Relaxed crystal structures

CuGe7V16O48 (P-1), relaxed in r2SCAN+U:
{"group": "P-1", "cell": {"a": 11.554, "b": 9.294, "c": 7.082, "alpha": 88.19, "beta": 79.72, "gamma": 89.01}, "sites": [["Cu", "1a", 0, 0, 0], ["Ge", "1d", 0.5, 0, 0], ["Ge", "1c", 0, 0.5, 0], ["Ge", "1e", 0.5, 0.5, 0], ["Ge", "2i", 0.2541, -0.0088, 0.0085], ["Ge", "2i", 0.251, 0.4989, 0.0054], ["V", "2i", 0.0909, 0.2312, 0.2928], ["V", "2i", 0.3332, 0.237, 0.3258], ["V", "2i", 0.585, 0.2437, 0.3105], ["V", "2i", 0.8378, 0.2398, 0.2915], ["V", "2i", 0.0631, 0.7171, 0.3442], ["V", "2i", 0.3238, 0.7363, 0.3223], ["V", "2i", 0.575, 0.7355, 0.3138], ["V", "2i", 0.8255, 0.7476, 0.2996], ["O", "2i", 0.0188, 0.1729, 0.7905], ["O", "2i", 0.2689, 0.1482, 0.8157], ["O", "2i", 0.5178, 0.152, 0.8072], ["O", "2i", 0.7672, 0.1544, 0.8031], ["O", "2i", 0.0237, 0.6518, 0.8128], ["O", "2i", 0.2717, 0.6484, 0.8149], ["O", "2i", 0.5173, 0.6504, 0.8071], ["O", "2i", 0.7686, 0.653, 0.8031], ["O", "2i", 0.0582, 0.3691, 0.5417], ["O", "2i", 0.3075, 0.3508, 0.5605], ["O", "2i", 0.5583, 0.3542, 0.5523], ["O", "2i", 0.8098, 0.3551, 0.5421], ["O", "2i", 0.0512, 0.842, 0.5522], ["O", "2i", 0.3048, 0.8447, 0.5582], ["O", "2i", 0.5551, 0.8493, 0.5531], ["O", "2i", 0.806, 0.8472, 0.5415], ["O", "2i", 0.1194, 0.0925, 0.1313], ["O", "2i", 0.3614, 0.0885, 0.127], ["O", "2i", 0.6092, 0.0916, 0.1227], ["O", "2i", 0.8537, 0.0936, 0.125], ["O", "2i", 0.1092, 0.5866, 0.1357], ["O", "2i", 0.3596, 0.5881, 0.1287], ["O", "2i", 0.6095, 0.5921, 0.1193], ["O", "2i", 0.8592, 0.5914, 0.119]]}

HgGe7V16O48 (P-1), relaxed in r2SCAN+U:
{"group": "P-1", "cell": {"a": 11.942, "b": 9.164, "c": 7.007, "alpha": 89.73, "beta": 78.02, "gamma": 89.88}, "sites": [["Hg", "1a", 0, 0, 0], ["Ge", "1d", 0.5, 0, 0], ["Ge", "1c", 0, 0.5, 0], ["Ge", "1e", 0.5, 0.5, 0], ["Ge", "2i", 0.2636, -0.0049, -0.0009], ["Ge", "2i", 0.2537, 0.501, -0.0022], ["V", "2i", 0.092, 0.2439, 0.2906], ["V", "2i", 0.3376, 0.2605, 0.3179], ["V", "2i", 0.5856, 0.2618, 0.3263], ["V", "2i", 0.8363, 0.2449, 0.305], ["V", "2i", 0.0678, 0.7195, 0.3428], ["V", "2i", 0.3292, 0.7561, 0.3089], ["V", "2i", 0.5816, 0.7544, 0.3148], ["V", "2i", 0.8295, 0.7458, 0.3158], ["O", "2i", 0.0209, 0.1714, 0.7813], ["O", "2i", 0.2766, 0.1513, 0.8041], ["O", "2i", 0.5265, 0.1504, 0.8077], ["O", "2i", 0.7749, 0.1488, 0.8081], ["O", "2i", 0.0232, 0.651, 0.8154], ["O", "2i", 0.2756, 0.6418, 0.7998], ["O", "2i", 0.5239, 0.6465, 0.8059], ["O", "2i", 0.7712, 0.6408, 0.8046], ["O", "2i", 0.0533, 0.3719, 0.5425], ["O", "2i", 0.3101, 0.3566, 0.5463], ["O", "2i", 0.5561, 0.3568, 0.548], ["O", "2i", 0.8112, 0.351, 0.556], ["O", "2i", 0.0506, 0.8419, 0.5602], ["O", "2i", 0.3084, 0.8467, 0.5407], ["O", "2i", 0.556, 0.8483, 0.5437], ["O", "2i", 0.8088, 0.8399, 0.5432], ["O", "2i", 0.1365, 0.1063, 0.1285], ["O", "2i", 0.3634, 0.0969, 0.1278], ["O", "2i", 0.6032, 0.0947, 0.1313], ["O", "2i", 0.8316, 0.1024, 0.1423], ["O", "2i", 0.11, 0.591, 0.1281], ["O", "2i", 0.3604, 0.5962, 0.1232], ["O", "2i", 0.6079, 0.5957, 0.1261], ["O", "2i", 0.8585, 0.5935, 0.1273]]}

AuGe7V16O48 (P1), relaxed in r2SCAN+U:
{"group": "P1", "cell": {"a": 11.946, "b": 9.086, "c": 8.189, "alpha": 89.94, "beta": 56.45, "gamma": 89.3}, "sites": [["Au", "1a", 0, -0.0002, -0.0032], ["Ge", "1a", 0.2615, 0.9978, 0.9954], ["Ge", "1a", 0.5011, -0.0018, 0], ["Ge", "1a", 0.7404, -0.0045, 0.0022], ["Ge", "1a", 0.001, 0.5004, -0.0003], ["Ge", "1a", 0.2509, 0.5019, 0.0018], ["Ge", "1a", 0.4989, 0.5012, 0.0014], ["Ge", "1a", 0.7489, 0.5004, 0.0008], ["V", "1a", 0.0171, 0.2494, 0.3001], ["V", "1a", 0.2589, 0.2587, 0.3168], ["V", "1a", 0.5055, 0.2599, 0.3213], ["V", "1a", 0.7589, 0.2549, 0.3134], ["V", "1a", 0.0095, 0.7528, 0.3158], ["V", "1a", 0.252, 0.7551, 0.3225], ["V", "1a", 0.5029, 0.755, 0.3188], ["V", "1a", 0.7556, 0.7541, 0.3147], ["V", "1a", 0.9877, 0.7463, 0.6893], ["V", "1a", 0.7446, 0.7365, 0.6768], ["V", "1a", 0.4947, 0.7381, 0.6792], ["V", "1a", 0.2414, 0.7433, 0.6856], ["V", "1a", 0.9843, 0.2567, 0.6748], ["V", "1a", 0.7404, 0.247, 0.6841], ["V", "1a", 0.4932, 0.2455, 0.6827], ["V", "1a", 0.2396, 0.2452, 0.687], ["O", "1a", 0.9244, 0.8426, 0.1959], ["O", "1a", 0.1794, 0.8523, 0.1938], ["O", "1a", 0.4259, 0.8514, 0.1968], ["O", "1a", 0.6729, 0.849, 0.1958], ["O", "1a", 0.93, 0.35, 0.1895], ["O", "1a", 0.1793, 0.362, 0.202], ["O", "1a", 0.4271, 0.3542, 0.1948], ["O", "1a", 0.6789, 0.3518, 0.1915], ["O", "1a", 0.0728, 0.1573, 0.7977], ["O", "1a", 0.8283, 0.1498, 0.8022], ["O", "1a", 0.5749, 0.1489, 0.8017], ["O", "1a", 0.3253, 0.149, 0.8039], ["O", "1a", 0.0711, 0.6488, 0.8092], ["O", "1a", 0.8213, 0.6355, 0.7967], ["O", "1a", 0.5726, 0.6447, 0.8058], ["O", "1a", 0.3223, 0.6474, 0.8087], ["O", "1a", 0.9221, 0.3595, 0.5585], ["O", "1a", 0.1642, 0.3541, 0.5531], ["O", "1a", 0.4199, 0.3562, 0.5469], ["O", "1a", 0.6706, 0.3524, 0.5451], ["O", "1a", 0.9149, 0.8494, 0.5401], ["O", "1a", 0.1652, 0.8516, 0.5548], ["O", "1a", 0.4195, 0.8501, 0.5486], ["O", "1a", 0.6679, 0.8486, 0.5451], ["O", "1a", 0.0827, 0.6476, 0.4449], ["O", "1a", 0.8295, 0.6415, 0.449], ["O", "1a", 0.5798, 0.6423, 0.453], ["O", "1a", 0.3289, 0.6461, 0.4568], ["O", "1a", 0.0834, 0.1513, 0.4581], ["O", "1a", 0.8383, 0.1539, 0.4487], ["O", "1a", 0.5811, 0.1495, 0.4515], ["O", "1a", 0.3325, 0.1515, 0.4526], ["O", "1a", 0.1043, 0.1113, 0.1391], ["O", "1a", 0.3327, 0.0977, 0.1263], ["O", "1a", 0.5767, 0.0973, 0.1236], ["O", "1a", 0.815, 0.0933, 0.1262], ["O", "1a", 0.0772, 0.5943, 0.1248], ["O", "1a", 0.3294, 0.5983, 0.126], ["O", "1a", 0.5768, 0.5939, 0.1267], ["O", "1a", 0.8264, 0.5942, 0.1242], ["O", "1a", 0.8958, 0.8856, 0.8581], ["O", "1a", 0.6691, 0.9036, 0.8706], ["O", "1a", 0.4275, 0.9037, 0.8716], ["O", "1a", 0.1845, 0.9054, 0.8737], ["O", "1a", 0.9245, 0.404, 0.8733], ["O", "1a", 0.671, 0.3997, 0.8746], ["O", "1a", 0.4231, 0.4042, 0.8738], ["O", "1a", 0.1745, 0.4035, 0.8744]]}

PdGe7V16O48 (P-1), relaxed in r2SCAN+U:
{"group": "P-1", "cell": {"a": 11.832, "b": 9.073, "c": 8.146, "alpha": 91.03, "beta": 56.99, "gamma": 90}, "sites": [["Pd", "1a", 0, 0, 0], ["Ge", "1d", 0.5, 0, 0], ["Ge", "1c", 0, 0.5, 0], ["Ge", "1e", 0.5, 0.5, 0], ["Ge", "2i", 0.2536, 0.0005, 1.0001], ["Ge", "2i", 0.2505, 0.4999, 0], ["V", "2i", 0.007, 0.2599, 0.3166], ["V", "2i", 0.255, 0.2607, 0.3189], ["V", "2i", 0.5062, 0.2599, 0.3179], ["V", "2i", 0.7555, 0.2597, 0.3166], ["V", "2i", 0.9919, 0.2428, 0.683], ["V", "2i", 0.7442, 0.2429, 0.6808], ["V", "2i", 0.4953, 0.2421, 0.6826], ["V", "2i", 0.2451, 0.243, 0.6828], ["O", "2i", 0.9285, 0.3522, 0.1905], ["O", "2i", 0.1783, 0.3555, 0.1926], ["O", "2i", 0.4277, 0.3537, 0.1934], ["O", "2i", 0.6772, 0.3554, 0.1924], ["O", "2i", 0.0759, 0.1536, 0.797], ["O", "2i", 0.822, 0.1464, 0.804], ["O", "2i", 0.5737, 0.1458, 0.8051], ["O", "2i", 0.3244, 0.1477, 0.8043], ["O", "2i", 0.9189, 0.3557, 0.5476], ["O", "2i", 0.1692, 0.3557, 0.548], ["O", "2i", 0.4199, 0.3547, 0.5491], ["O", "2i", 0.6699, 0.3555, 0.5473], ["O", "2i", 0.081, 0.148, 0.4508], ["O", "2i", 0.8322, 0.1486, 0.4471], ["O", "2i", 0.5807, 0.1472, 0.4511], ["O", "2i", 0.3317, 0.1492, 0.4495], ["O", "2i", 0.0849, 0.0997, 0.1268], ["O", "2i", 0.329, 0.0976, 0.1257], ["O", "2i", 0.5766, 0.097, 0.1266], ["O", "2i", 0.8198, 0.0993, 0.1267], ["O", "2i", 0.9224, 0.4039, 0.8725], ["O", "2i", 0.6723, 0.403, 0.8726], ["O", "2i", 0.423, 0.4033, 0.8736], ["O", "2i", 0.173, 0.4041, 0.8727]]}

AuGe7V16O48 (P-1), relaxed in r2SCAN+U:
{"group": "P-1", "cell": {"a": 8.161, "b": 9.085, "c": 10.085, "alpha": 89.19, "beta": 80.65, "gamma": 89.22}, "sites": [["Au", "1a", 0, 0, 0], ["Ge", "1c", 0, 0.5, 0], ["Ge", "1f", 0.5, 0, 0.5], ["Ge", "1h", 0.5, 0.5, 0.5], ["Ge", "2i", 0.2518, 0.4999, 0.7496], ["Ge", "2i", 0.2582, 0.9993, 0.7432], ["V", "2i", 0.0697, 0.2442, 0.2466], ["V", "2i", 0.0715, 0.7407, 0.2443], ["V", "2i", 0.1761, 0.2607, 0.506], ["V", "2i", 0.1783, 0.7566, 0.5047], ["V", "2i", 0.3217, 0.7412, 0.9916], ["V", "2i", 0.3275, 0.2451, 0.9907], ["V", "2i", 0.4232, 0.2625, 0.2563], ["V", "2i", 0.4246, 0.7561, 0.255], ["O", "2i", 0.031, 0.8509, 0.4203], ["O", "2i", 0.0325, 0.3562, 0.4191], ["O", "2i", 0.0474, 0.5957, 0.8266], ["O", "2i", 0.0583, 0.0993, 0.814], ["O", "2i", 0.1185, 0.6481, 0.0716], ["O", "2i", 0.1263, 0.1574, 0.0768], ["O", "2i", 0.1305, 0.8518, 0.6752], ["O", "2i", 0.1312, 0.3551, 0.6764], ["O", "2i", 0.2046, 0.4046, 0.9227], ["O", "2i", 0.2159, 0.1495, 0.3317], ["O", "2i", 0.216, 0.6452, 0.3311], ["O", "2i", 0.2254, 0.8969, 0.9086], ["O", "2i", 0.2781, 0.8506, 0.167], ["O", "2i", 0.2806, 0.357, 0.1706], ["O", "2i", 0.2968, 0.5963, 0.5774], ["O", "2i", 0.2982, 0.097, 0.5752], ["O", "2i", 0.3751, 0.1471, 0.8217], ["O", "2i", 0.3749, 0.6431, 0.8213], ["O", "2i", 0.3778, 0.8527, 0.4259], ["O", "2i", 0.3788, 0.3547, 0.4284], ["O", "2i", 0.4557, 0.4028, 0.6722], ["O", "2i", 0.4576, 0.9025, 0.6693], ["O", "2i", 0.4639, 0.1503, 0.0831], ["O", "2i", 0.4687, 0.6452, 0.0805]]}

AuGe7V16O48 (P1), relaxed in HSE06:
{"group": "P1", "cell": {"a": 11.875, "b": 9.125, "c": 8.145, "alpha": 89.94, "beta": 56.45, "gamma": 89.26}, "sites": [["Au", "1a", 0.0003, -0.0003, -0.0032], ["Ge", "1a", 0.2629, 0.998, 0.9936], ["Ge", "1a", 0.5006, -0.0022, 0.0012], ["Ge", "1a", 0.7393, -0.0058, 0.005], ["Ge", "1a", 0.0013, 0.5002, -0.0006], ["Ge", "1a", 0.2511, 0.5019, 0.0009], ["Ge", "1a", 0.4987, 0.5012, 0.0014], ["Ge", "1a", 0.7488, 0.5002, 0.0019], ["V", "1a", 0.0187, 0.2481, 0.2993], ["V", "1a", 0.2578, 0.2596, 0.3186], ["V", "1a", 0.5051, 0.2602, 0.3218], ["V", "1a", 0.7601, 0.2555, 0.3129], ["V", "1a", 0.0108, 0.7529, 0.3145], ["V", "1a", 0.2512, 0.7547, 0.3222], ["V", "1a", 0.5018, 0.7543, 0.3197], ["V", "1a", 0.7562, 0.7535, 0.3148], ["V", "1a", 0.9866, 0.7474, 0.6898], ["V", "1a", 0.7459, 0.7364, 0.6761], ["V", "1a", 0.495, 0.7378, 0.6791], ["V", "1a", 0.2405, 0.7428, 0.6856], ["V", "1a", 0.9813, 0.2575, 0.6759], ["V", "1a", 0.7381, 0.2476, 0.6856], ["V", "1a", 0.4938, 0.246, 0.6818], ["V", "1a", 0.2387, 0.2449, 0.6876], ["O", "1a", 0.9249, 0.8425, 0.194], ["O", "1a", 0.1798, 0.8526, 0.1931], ["O", "1a", 0.4256, 0.8505, 0.1973], ["O", "1a", 0.6722, 0.8473, 0.1973], ["O", "1a", 0.9306, 0.3497, 0.1899], ["O", "1a", 0.1796, 0.362, 0.201], ["O", "1a", 0.4267, 0.3532, 0.1951], ["O", "1a", 0.6794, 0.3506, 0.1916], ["O", "1a", 0.0732, 0.1572, 0.7999], ["O", "1a", 0.8283, 0.1517, 0.8018], ["O", "1a", 0.5748, 0.1493, 0.802], ["O", "1a", 0.3262, 0.1501, 0.8027], ["O", "1a", 0.0705, 0.649, 0.8091], ["O", "1a", 0.8212, 0.635, 0.7976], ["O", "1a", 0.5734, 0.6454, 0.8051], ["O", "1a", 0.322, 0.6485, 0.8083], ["O", "1a", 0.9224, 0.3597, 0.5607], ["O", "1a", 0.1645, 0.3529, 0.5521], ["O", "1a", 0.4205, 0.3549, 0.5461], ["O", "1a", 0.6714, 0.3525, 0.5431], ["O", "1a", 0.9159, 0.8491, 0.5374], ["O", "1a", 0.165, 0.8503, 0.5536], ["O", "1a", 0.4188, 0.848, 0.5483], ["O", "1a", 0.6687, 0.8464, 0.5445], ["O", "1a", 0.0826, 0.6484, 0.4449], ["O", "1a", 0.8304, 0.6428, 0.4496], ["O", "1a", 0.5794, 0.6435, 0.4539], ["O", "1a", 0.3274, 0.6464, 0.459], ["O", "1a", 0.0817, 0.1522, 0.4618], ["O", "1a", 0.8383, 0.1563, 0.4503], ["O", "1a", 0.582, 0.1514, 0.4517], ["O", "1a", 0.3323, 0.1533, 0.4528], ["O", "1a", 0.1057, 0.1127, 0.1414], ["O", "1a", 0.3328, 0.0968, 0.1266], ["O", "1a", 0.5765, 0.0963, 0.1251], ["O", "1a", 0.8159, 0.0916, 0.126], ["O", "1a", 0.0773, 0.594, 0.1248], ["O", "1a", 0.3291, 0.5977, 0.1265], ["O", "1a", 0.5759, 0.5922, 0.1283], ["O", "1a", 0.8262, 0.5928, 0.1257], ["O", "1a", 0.8948, 0.8847, 0.8556], ["O", "1a", 0.6691, 0.9044, 0.8707], ["O", "1a", 0.4286, 0.9043, 0.8698], ["O", "1a", 0.184, 0.9074, 0.8734], ["O", "1a", 0.9248, 0.4035, 0.8735], ["O", "1a", 0.6712, 0.4, 0.8737], ["O", "1a", 0.4241, 0.4054, 0.8719], ["O", "1a", 0.175, 0.4044, 0.8728]]}
